Relaxed surfaces of Li2CuO2 (Immm)

Miller indices refer to the conventional cell with roughly a = 2.9 Å, b = 3.7 Å, c = 9.4 Å. A slab's termination, or an adsorbate's site, needn't be the most stable one. Unless it was free, the lattice is the bulk crystal's, which may come from another functional.

A (100) slab (6 Cu, 12 Li and 12 O atoms), relaxed in r2SCAN:
30
Lattice="3.6614 0 0 0 9.2551 0 0 0 21.2875" pbc="T T F"
Li 1.831 1.622 7.011
Li 1.831 7.633 7.011
O 0 1.255 7.249
O 0 8.001 7.249
Cu 1.831 4.628 7.446
Li 0 2.629 8.448
Li 0 6.626 8.448
Cu 0 0 8.525
O 1.831 3.135 8.494
O 1.831 6.12 8.494
O 0 1.282 9.944
Li 1.831 1.9 9.928
Cu 1.831 4.628 9.881
Li 1.831 7.355 9.928
O 0 7.973 9.944
O 1.831 3.345 11.344
O 1.831 5.91 11.344
Cu 0 0 11.407
Li 0 2.728 11.36
Li 0 6.527 11.36
O 0 1.493 12.794
Li 1.831 1.998 12.84
Cu 1.831 4.628 12.763
Li 1.831 7.257 12.84
O 0 7.763 12.794
Cu 0 0 13.842
O 1.831 3.373 14.039
O 1.831 5.882 14.039
Li 0 3.005 14.276
Li 0 6.25 14.276

A (100) slab with O added as an adsorbate (12 Cu, 24 Li and 25 O atoms, net moment 2 μB), relaxed in r2SCAN with the first 30 atoms held:
61
Lattice="7.3228 0 0 0 9.2551 0 0 0 21.2875" pbc="T T F"
Li 1.831 1.622 5.761
Li 5.492 1.622 5.761
Li 1.831 7.633 5.761
Li 5.492 7.633 5.761
O 0 1.255 5.999
O 3.661 1.255 5.999
O 0 8.001 5.999
O 3.661 8.001 5.999
Cu 1.831 4.628 6.196
Cu 5.492 4.628 6.196
Li 0 2.629 7.198
Li 3.661 2.629 7.198
O 1.831 3.135 7.244
O 5.492 3.135 7.244
O 1.831 6.12 7.244
O 5.492 6.12 7.244
Li 0 6.626 7.198
Li 3.661 6.626 7.198
Cu 0 0 7.275
Cu 3.661 0 7.275
Cu 1.831 4.628 8.63
Cu 5.492 4.628 8.63
O 0 1.282 8.694
O 3.661 1.282 8.694
Li 1.831 1.9 8.678
Li 5.492 1.9 8.678
Li 1.831 7.355 8.678
Li 5.492 7.355 8.678
O 0 7.973 8.694
O 3.661 7.973 8.694
Cu 3.707 0 10.141
Cu 7.277 0.001 10.142
O 1.831 3.319 10.083
O 5.493 3.352 10.111
O 1.83 5.91 10.098
O 5.492 5.926 10.105
Li 3.683 2.685 10.153
Li 7.302 2.684 10.151
Li 3.668 6.559 10.152
Li 7.316 6.56 10.153
Li 1.832 2.004 11.521
Cu 1.83 4.605 11.491
Cu 5.492 4.651 11.517
O 3.673 7.925 11.536
O 7.312 7.923 11.538
O 3.693 1.336 11.561
O 7.293 1.336 11.561
Li 1.831 7.255 11.591
Li 5.493 1.897 11.682
Li 5.492 7.386 11.662
Cu 0.617 0.029 12.737
Cu 3.046 0.028 12.737
O 1.831 3.333 12.761
O 5.493 3.376 12.782
O 1.83 5.854 12.754
O 5.49 5.929 12.781
Li 0 3.053 13.081
Li 3.662 3.056 13.085
Li 0.028 6.333 13.124
Li 3.631 6.333 13.124
O 1.832 8.584 13.862

A (100) slab (12 Cu, 24 Li and 24 O atoms, net moment 2 μB), relaxed in r2SCAN with the first 30 atoms held:
60
Lattice="7.3228 0 0 0 9.2551 0 0 0 21.2875" pbc="T T F"
Li 1.831 1.622 5.761
Li 5.492 1.622 5.761
Li 1.831 7.633 5.761
Li 5.492 7.633 5.761
O 0 1.255 5.999
O 3.661 1.255 5.999
O 0 8.001 5.999
O 3.661 8.001 5.999
Cu 1.831 4.628 6.196
Cu 5.492 4.628 6.196
Li 0 2.629 7.198
Li 3.661 2.629 7.198
O 1.831 3.135 7.244
O 5.492 3.135 7.244
O 1.831 6.12 7.244
O 5.492 6.12 7.244
Li 0 6.626 7.198
Li 3.661 6.626 7.198
Cu 0 0 7.275
Cu 3.661 0 7.275
Cu 1.831 4.628 8.63
Cu 5.492 4.628 8.63
O 0 1.282 8.694
O 3.661 1.282 8.694
Li 1.831 1.9 8.678
Li 5.492 1.9 8.678
Li 1.831 7.355 8.678
Li 5.492 7.355 8.678
O 0 7.973 8.694
O 3.661 7.973 8.694
Li 3.673 2.697 10.137
Li 7.311 2.695 10.136
O 1.831 3.335 10.088
O 5.493 3.34 10.101
O 1.831 5.92 10.088
O 5.492 5.915 10.101
Li 3.673 6.559 10.136
Li 7.311 6.56 10.135
Cu 3.696 0 10.151
Cu 7.287 0 10.152
O 3.67 1.362 11.547
O 7.314 1.362 11.547
Li 1.831 2.021 11.538
Cu 1.832 4.628 11.502
Cu 5.492 4.628 11.507
Li 1.83 7.235 11.537
O 3.67 7.894 11.548
O 7.313 7.894 11.548
Li 5.492 1.882 11.663
Li 5.491 7.375 11.662
Cu 0.673 0 12.686
Cu 2.983 0.001 12.684
O 1.832 3.361 12.768
O 5.493 3.353 12.769
O 1.832 5.896 12.769
O 5.492 5.904 12.769
Li 0.006 2.983 13.05
Li 3.658 2.98 13.049
Li 0.006 6.278 13.045
Li 3.657 6.282 13.044
